Relaxed structures: Fm-3m Pd(100) on R3c LiTaO3(11-20)

11 cells of Pd(100) on 2 of LiTaO3(11-20), with [01-2] along [1-100]; the film is strained by +2.0% and −4.7% in the plane and +2.1% along its normal. The learned potential PET-MAD placed the film on the substrate, for up to three pairs of terminations. DFT then relaxed up to 6 Å on each side of the interface, with the rest of the substrate held and the rest of the film rigid, and the same atoms of each slab alone.

The interface (Li32O96Pd66Ta32), relaxed in r2SCAN+rVV10:
226
Lattice="-4.7931 7.4462 0 -6.1141 -7.4462 0 0 0 44.8" pbc="T T F"
O -9.448 1.001 6.747
O -3.995 1.001 6.747
O -7.884 -2.128 6.855
O -2.43 -2.128 6.855
O -5.991 -4.053 6.981
O -5.331 3.393 6.981
Li -8.278 -0.275 7.437
Li -2.824 -0.275 7.437
Li -3.486 -3.757 7.453
Li -2.825 3.689 7.453
Ta -6.071 -5.874 7.661
Ta -5.411 1.573 7.661
Ta -6.32 -2.275 7.765
O -6.127 -0.313 7.808
O -0.673 -0.313 7.808
Ta -5.66 5.171 7.765
O -7.405 2.045 8.516
O -1.951 2.045 8.516
O -4.455 -2.614 8.691
O -3.794 4.832 8.691
O -5.363 -5.558 9.348
O -4.702 1.888 9.348
O -7.096 -2.736 9.396
O -6.435 4.71 9.396
O -8.664 -0.296 9.559
O -3.211 -0.296 9.559
Ta -8.25 1.63 10.139
Ta -2.797 1.63 10.139
Ta -8.801 -2.087 10.22
Ta -3.348 -2.087 10.22
Li -5.681 -3.799 10.304
Li -5.02 3.647 10.304
Li -10.732 0.107 10.373
Li -5.278 0.107 10.373
O -3.611 -4.04 10.855
O -2.951 3.407 10.855
O -5.047 -1.694 11.161
O -6.809 1.019 11.198
O -1.355 1.019 11.198
O -4.386 5.752 11.161
O -9.584 1.058 11.779
O -4.13 1.058 11.779
O -7.788 -1.761 11.876
O -2.334 -1.761 11.876
O -6.329 -4.015 12.139
O -5.669 3.431 12.139
Ta -6.311 -5.818 12.793
Li -8.477 -3.702 12.793
Ta -5.981 -2.094 12.793
Li -8.147 0.021 12.793
Li -2.694 0.021 12.793
Ta -5.65 1.629 12.793
Li -7.817 3.745 12.793
Ta -5.32 5.352 12.793
O -5.999 -0.292 13.446
O -0.545 -0.292 13.446
O -7.463 1.983 13.701
O -2.01 1.983 13.701
O -4.454 -2.692 13.787
O -3.794 4.754 13.787
O -5.397 -5.463 14.44
O -7.181 -2.692 14.355
O -4.737 1.983 14.44
O -6.521 4.754 14.355
O -8.726 -0.292 14.696
O -3.272 -0.292 14.696
Li -5.751 -3.702 15.349
Ta -8.707 -2.095 15.349
Ta -3.254 -2.095 15.349
Li -10.874 0.021 15.349
Li -5.42 0.021 15.349
Ta -8.377 1.629 15.349
Ta -2.924 1.629 15.349
Li -5.09 3.745 15.349
O -3.602 -4.015 16.002
O -2.942 3.431 16.002
O -5.067 -1.74 16.258
O -6.851 1.031 16.343
O -1.397 1.031 16.343
O -4.406 5.706 16.258
O -9.578 1.031 16.911
O -4.124 1.031 16.911
O -7.794 -1.74 16.997
O -2.34 -1.74 16.997
O -6.329 -4.015 17.252
O -5.669 3.431 17.252
Ta -6.311 -5.818 17.905
Li -8.477 -3.702 17.905
Ta -5.981 -2.094 17.905
Li -8.147 0.021 17.905
Li -2.694 0.021 17.905
Ta -5.65 1.629 17.905
Li -7.817 3.745 17.905
Ta -5.32 5.352 17.905
O -5.999 -0.292 18.559
O -0.545 -0.292 18.559
O -7.463 1.983 18.814
O -2.01 1.983 18.814
O -4.454 -2.692 18.9
O -3.794 4.754 18.9
O -7.181 -2.692 19.467
O -6.521 4.754 19.467
O -5.397 -5.463 19.553
O -4.737 1.983 19.553
O -8.726 -0.292 19.808
O -3.272 -0.292 19.808
Li -5.751 -3.702 20.462
Ta -8.707 -2.095 20.462
Ta -3.254 -2.095 20.462
Li -10.874 0.021 20.462
Li -5.42 0.021 20.462
Ta -8.377 1.629 20.462
Ta -2.924 1.629 20.462
Li -5.09 3.745 20.462
O -3.602 -4.015 21.115
O -2.942 3.431 21.115
O -5.061 -1.731 21.39
O -4.405 5.696 21.389
O -1.388 1.045 21.452
O -6.836 1.06 21.454
O -9.553 1.021 22.046
O -4.101 1.019 22.045
O -7.787 -1.755 22.096
O -2.327 -1.768 22.093
O -6.295 -4.01 22.383
O -5.63 3.421 22.395
Ta -6.29 -5.819 22.992
Li -8.444 -3.625 23.016
Li -3.002 -3.585 23.033
Li -8.132 -0.055 23.003
Li -2.675 -0.065 22.97
Ta -5.61 1.623 23.02
Ta -5.978 -2.085 23.053
Ta -5.315 5.335 23.069
O -0.568 -0.281 23.63
O -6.078 -0.26 23.652
O -2.011 2.04 23.877
O -7.483 2.061 23.863
O -4.433 -2.621 24.014
O -3.731 4.784 23.976
O -7.204 -2.637 24.6
O -6.563 4.798 24.604
O -5.496 -5.516 24.716
O -4.774 1.894 24.742
O -3.229 -0.295 24.867
O -8.71 -0.254 25.047
Ta -8.397 1.663 25.423
Li -0.077 -0.087 25.503
Ta -2.849 1.542 25.457
Li -5.799 -3.577 25.595
Li -5.686 0.083 25.554
Ta -8.792 -2.128 25.68
Ta -3.357 -2.056 25.711
Li -5.19 3.803 25.669
O -3.872 -3.975 26.125
O -2.957 3.378 26.155
O -4.478 5.644 26.226
O -5.093 -1.568 26.311
O -1.403 0.918 26.469
O -6.912 1.291 26.502
Pd -2.78 -0.159 28.006
Pd -7.839 -1.524 28.058
Pd -3.466 2.551 28.143
Pd -6.827 4.726 28.059
Pd -6.3 -6.779 28.221
Pd -7.061 -4.112 28.228
Pd -4.5 -3.591 28.219
Pd -5.336 -0.747 28.201
Pd -8.539 1.141 28.192
Pd -6.008 2.109 28.206
Pd -4.288 5.349 28.24
Pd -3.63 -1.75 30.139
Pd -4.373 0.945 30.132
Pd -5.404 -5.188 30.212
Pd -8.721 -3.115 30.182
Pd -6.15 -2.493 30.163
Pd -1.12 -1.089 30.183
Pd -9.478 -0.42 30.173
Pd -6.9 0.21 30.169
Pd -1.849 1.599 30.195
Pd -7.666 2.967 30.208
Pd -5.141 3.638 30.164
Pd -7.811 -1.443 32.149
Pd -5.27 -0.768 32.137
Pd -6.315 -6.861 32.17
Pd -7.06 -4.141 32.163
Pd -4.516 -3.465 32.158
Pd -2.751 -0.08 32.162
Pd -8.554 1.247 32.157
Pd -6.018 1.944 32.151
Pd -3.491 2.622 32.15
Pd -6.777 4.669 32.157
Pd -4.239 5.325 32.152
Pd -5.414 -5.163 34.133
Pd -8.704 -3.132 34.133
Pd -6.166 -2.455 34.133
Pd -3.627 -1.778 34.133
Pd -1.088 -1.101 34.133
Pd -9.456 -0.424 34.133
Pd -6.917 0.253 34.133
Pd -4.378 0.93 34.133
Pd -1.839 1.607 34.133
Pd -7.668 2.961 34.133
Pd -5.129 3.637 34.133
Pd -6.313 -6.859 36.11
Pd -7.064 -4.152 36.11
Pd -4.526 -3.475 36.11
Pd -7.816 -1.444 36.11
Pd -5.277 -0.767 36.11
Pd -2.738 -0.09 36.11
Pd -8.567 1.264 36.11
Pd -6.028 1.941 36.11
Pd -3.489 2.618 36.11
Pd -6.78 4.648 36.11
Pd -4.241 5.325 36.11
Pd -5.42 -5.166 38.075
Pd -8.711 -3.135 38.075
Pd -6.172 -2.458 38.075
Pd -3.633 -1.782 38.075
Pd -1.094 -1.105 38.075
Pd -9.462 -0.428 38.075
Pd -6.923 0.249 38.075
Pd -4.384 0.926 38.075
Pd -1.845 1.603 38.075
Pd -7.675 2.957 38.075
Pd -5.136 3.634 38.075

The strained slab of Fm-3m Pd(100) alone (Pd66), relaxed in r2SCAN+rVV10:
66
Lattice="-4.7931 7.4462 0 -6.1141 -7.4462 0 0 0 23.04" pbc="T T F"
Pd -6.31 -6.842 6.597
Pd -7.063 -4.131 6.595
Pd -4.522 -3.456 6.596
Pd -7.812 -1.429 6.597
Pd -5.274 -0.75 6.598
Pd -2.736 -0.075 6.596
Pd -8.565 1.28 6.598
Pd -6.027 1.962 6.599
Pd -3.486 2.633 6.598
Pd -6.775 4.665 6.598
Pd -4.238 5.342 6.599
Pd -5.416 -5.149 8.558
Pd -8.706 -3.122 8.558
Pd -6.167 -2.445 8.559
Pd -3.628 -1.767 8.559
Pd -1.09 -1.09 8.559
Pd -9.459 -0.41 8.558
Pd -6.918 0.263 8.557
Pd -4.379 0.941 8.558
Pd -1.84 1.617 8.556
Pd -7.672 2.971 8.56
Pd -5.133 3.649 8.56
Pd -6.309 -6.844 10.533
Pd -7.062 -4.138 10.533
Pd -4.522 -3.461 10.535
Pd -7.811 -1.43 10.532
Pd -5.273 -0.752 10.533
Pd -2.734 -0.075 10.533
Pd -8.563 1.277 10.533
Pd -6.024 1.954 10.534
Pd -3.485 2.631 10.532
Pd -6.775 4.663 10.534
Pd -4.236 5.34 10.533
Pd -5.414 -5.154 12.504
Pd -8.704 -3.123 12.504
Pd -6.165 -2.446 12.504
Pd -3.626 -1.77 12.504
Pd -1.087 -1.093 12.504
Pd -9.456 -0.416 12.504
Pd -6.917 0.261 12.504
Pd -4.378 0.938 12.504
Pd -1.839 1.615 12.504
Pd -7.668 2.969 12.504
Pd -5.129 3.646 12.504
Pd -6.313 -6.851 14.48
Pd -7.064 -4.143 14.48
Pd -4.525 -3.466 14.48
Pd -7.816 -1.436 14.48
Pd -5.277 -0.759 14.48
Pd -2.738 -0.082 14.48
Pd -8.567 1.272 14.48
Pd -6.028 1.949 14.48
Pd -3.489 2.626 14.48
Pd -6.779 4.657 14.48
Pd -4.24 5.334 14.48
Pd -5.42 -5.158 16.445
Pd -8.71 -3.127 16.445
Pd -6.171 -2.45 16.445
Pd -3.632 -1.773 16.445
Pd -1.093 -1.096 16.445
Pd -9.462 -0.419 16.445
Pd -6.923 0.258 16.445
Pd -4.384 0.935 16.445
Pd -1.845 1.611 16.445
Pd -7.674 2.965 16.445
Pd -5.135 3.642 16.445

The interface (Li32O96Pd66Ta32), relaxed in r2SCAN+rVV10:
226
Lattice="-4.7931 7.4462 0 -6.1141 -7.4462 0 0 0 46.08" pbc="T T F"
O -4.386 -2.174 7.085
O -3.725 5.272 7.085
O -9.509 1.202 7.577
O -4.055 1.202 7.577
O -6.535 -3.993 7.799
O -5.874 3.453 7.799
Ta -5.689 -2.238 8.256
Ta -5.029 5.208 8.256
O -6.241 -0.312 8.392
O -0.787 -0.312 8.392
Ta -6.19 -5.823 8.464
Li -8.445 -3.738 8.535
Li -8.206 0.148 8.495
Li -2.752 0.148 8.495
Ta -5.529 1.623 8.464
Li -7.785 3.708 8.535
O -7.508 1.908 9.386
O -2.054 1.908 9.386
O -4.548 -2.78 9.629
O -3.887 4.666 9.629
O -7.269 -2.586 9.942
O -6.608 4.86 9.942
O -5.458 -5.52 10.154
O -4.797 1.926 10.154
O -8.823 -0.293 10.39
O -3.37 -0.293 10.39
Li -5.809 -3.626 11.011
Ta -8.343 1.626 11.047
Ta -2.889 1.626 11.047
Li -5.148 3.82 11.011
Ta -8.673 -2.092 11.054
Ta -3.219 -2.092 11.054
Li -10.758 0.046 11.231
Li -5.304 0.046 11.231
O -3.566 -4.036 11.7
O -2.906 3.411 11.7
O -5.083 -1.743 11.992
O -6.853 0.999 12.049
O -1.4 0.999 12.049
O -4.422 5.703 11.992
O -9.596 1.03 12.615
O -4.142 1.03 12.615
O -7.796 -1.743 12.705
O -2.342 -1.743 12.705
O -6.329 -4.015 12.971
O -5.669 3.431 12.971
Ta -6.311 -5.818 13.624
Li -8.477 -3.702 13.624
Ta -5.981 -2.094 13.624
Li -8.147 0.021 13.624
Li -2.694 0.021 13.624
Ta -5.65 1.629 13.624
Li -7.817 3.745 13.624
Ta -5.32 5.352 13.624
O -5.999 -0.292 14.278
O -0.545 -0.292 14.278
O -7.463 1.983 14.533
O -2.01 1.983 14.533
O -4.454 -2.692 14.619
O -3.794 4.754 14.619
O -7.181 -2.692 15.186
O -6.521 4.754 15.186
O -5.397 -5.463 15.272
O -4.737 1.983 15.272
O -8.726 -0.292 15.527
O -3.272 -0.292 15.527
Li -5.751 -3.702 16.181
Ta -8.707 -2.095 16.181
Ta -3.254 -2.095 16.181
Li -10.874 0.021 16.181
Li -5.42 0.021 16.181
Ta -8.377 1.629 16.181
Ta -2.924 1.629 16.181
Li -5.09 3.745 16.181
O -3.602 -4.015 16.834
O -2.942 3.431 16.834
O -5.067 -1.74 17.089
O -4.406 5.706 17.089
O -6.851 1.031 17.175
O -1.397 1.031 17.175
O -9.578 1.031 17.743
O -4.124 1.031 17.743
O -7.794 -1.74 17.828
O -2.34 -1.74 17.828
O -6.329 -4.015 18.084
O -5.669 3.431 18.084
Ta -6.311 -5.818 18.737
Li -8.477 -3.702 18.737
Ta -5.981 -2.094 18.737
Li -8.147 0.021 18.737
Li -2.694 0.021 18.737
Ta -5.65 1.629 18.737
Li -7.817 3.745 18.737
Ta -5.32 5.352 18.737
O -5.999 -0.292 19.39
O -0.545 -0.292 19.39
O -7.463 1.983 19.646
O -2.01 1.983 19.646
O -4.454 -2.692 19.731
O -3.794 4.754 19.731
O -7.181 -2.692 20.299
O -6.521 4.754 20.299
O -5.397 -5.463 20.385
O -4.737 1.983 20.385
O -8.726 -0.292 20.64
O -3.272 -0.292 20.64
Li -5.751 -3.702 21.293
Ta -8.707 -2.095 21.293
Ta -3.254 -2.095 21.293
Li -10.874 0.021 21.293
Li -5.42 0.021 21.293
Ta -8.377 1.629 21.293
Ta -2.924 1.629 21.293
Li -5.09 3.745 21.293
O -3.602 -4.015 21.947
O -2.942 3.431 21.947
O -5.065 -1.748 22.21
O -4.4 5.692 22.244
O -1.413 1.034 22.298
O -6.864 1.052 22.301
O -7.795 -1.699 22.898
O -2.342 -1.739 22.927
O -9.585 0.998 22.879
O -4.13 1.003 22.876
O -6.252 -4.047 23.17
O -5.596 3.409 23.213
Li -8.074 0.044 23.749
Li -2.618 0.034 23.737
Ta -6.289 -5.814 23.866
Li -3.11 -3.634 23.907
Ta -5.978 -2.094 23.856
Ta -5.62 1.622 23.885
Li -2.483 3.76 23.919
Ta -5.313 5.346 23.878
O -6.111 -0.285 24.514
O -0.652 -0.296 24.517
O -2.077 1.925 24.748
O -7.526 1.959 24.761
O -4.53 -2.513 24.987
O -3.889 4.942 25.077
O -7.332 -2.872 25.156
O -6.65 4.596 25.268
O -5.433 -5.449 25.517
O -4.743 1.988 25.521
O -8.898 -0.271 26.171
O -3.538 -0.305 26.195
Li -5.73 -3.595 26.309
Ta -8.367 1.648 26.403
Ta -2.856 1.587 26.42
Li -5 3.762 26.353
Li -5.652 -0.13 26.487
Li -4.952 7.189 26.467
Ta -8.403 -2.109 26.568
Ta -3.006 -2.125 26.592
O -3.81 -3.926 26.998
O -2.914 3.473 26.994
O -6.657 -1.779 27.194
O -1.312 1.055 27.243
O -6.757 1.293 27.279
O -1.396 -1.649 27.413
Pd -9.493 -1.932 29.023
Pd -5.141 1.919 28.959
Pd -3.678 -3.259 29.079
Pd -4.408 -0.671 29.099
Pd -1.898 0.037 29.14
Pd -10.252 0.73 29.07
Pd -2.685 2.804 29.113
Pd -5.826 4.607 29.104
Pd -6.213 -4.054 29.229
Pd -6.947 -1.302 29.172
Pd -7.77 1.408 29.178
Pd -7.123 -5.732 31.115
Pd -4.549 -5.067 31.124
Pd -7.877 -2.996 31.134
Pd -5.302 -2.342 31.145
Pd -2.755 -1.665 31.075
Pd -8.616 -0.309 31.109
Pd -6.066 0.355 31.13
Pd -3.555 1.075 31.089
Pd -6.801 3.065 31.102
Pd -4.291 3.731 31.104
Pd -5.016 6.444 31.098
Pd -6.212 -4.044 33.084
Pd -3.659 -3.357 33.086
Pd -9.504 -2.007 33.093
Pd -6.966 -1.323 33.103
Pd -4.416 -0.653 33.087
Pd -1.891 0.025 33.068
Pd -10.261 0.693 33.098
Pd -7.718 1.379 33.091
Pd -5.182 2.053 33.102
Pd -2.644 2.731 33.09
Pd -5.926 4.765 33.082
Pd -7.11 -5.732 35.068
Pd -4.571 -5.055 35.068
Pd -7.861 -3.024 35.068
Pd -5.322 -2.348 35.068
Pd -2.783 -1.671 35.068
Pd -8.613 -0.317 35.068
Pd -6.074 0.36 35.068
Pd -3.535 1.037 35.068
Pd -6.825 3.068 35.068
Pd -4.286 3.745 35.068
Pd -5.038 6.452 35.068
Pd -6.221 -4.045 37.044
Pd -3.682 -3.368 37.044
Pd -9.512 -2.014 37.044
Pd -6.973 -1.337 37.044
Pd -4.434 -0.66 37.044
Pd -1.895 0.017 37.044
Pd -10.263 0.694 37.044
Pd -7.724 1.371 37.044
Pd -5.185 2.048 37.044
Pd -2.646 2.725 37.044
Pd -5.936 4.756 37.044
Pd -7.116 -5.736 39.009
Pd -4.577 -5.059 39.009
Pd -7.867 -3.028 39.009
Pd -5.328 -2.351 39.009
Pd -2.789 -1.674 39.009
Pd -8.619 -0.32 39.009
Pd -6.08 0.356 39.009
Pd -3.541 1.033 39.009
Pd -6.831 3.064 39.009
Pd -4.292 3.741 39.009
Pd -5.044 6.449 39.009
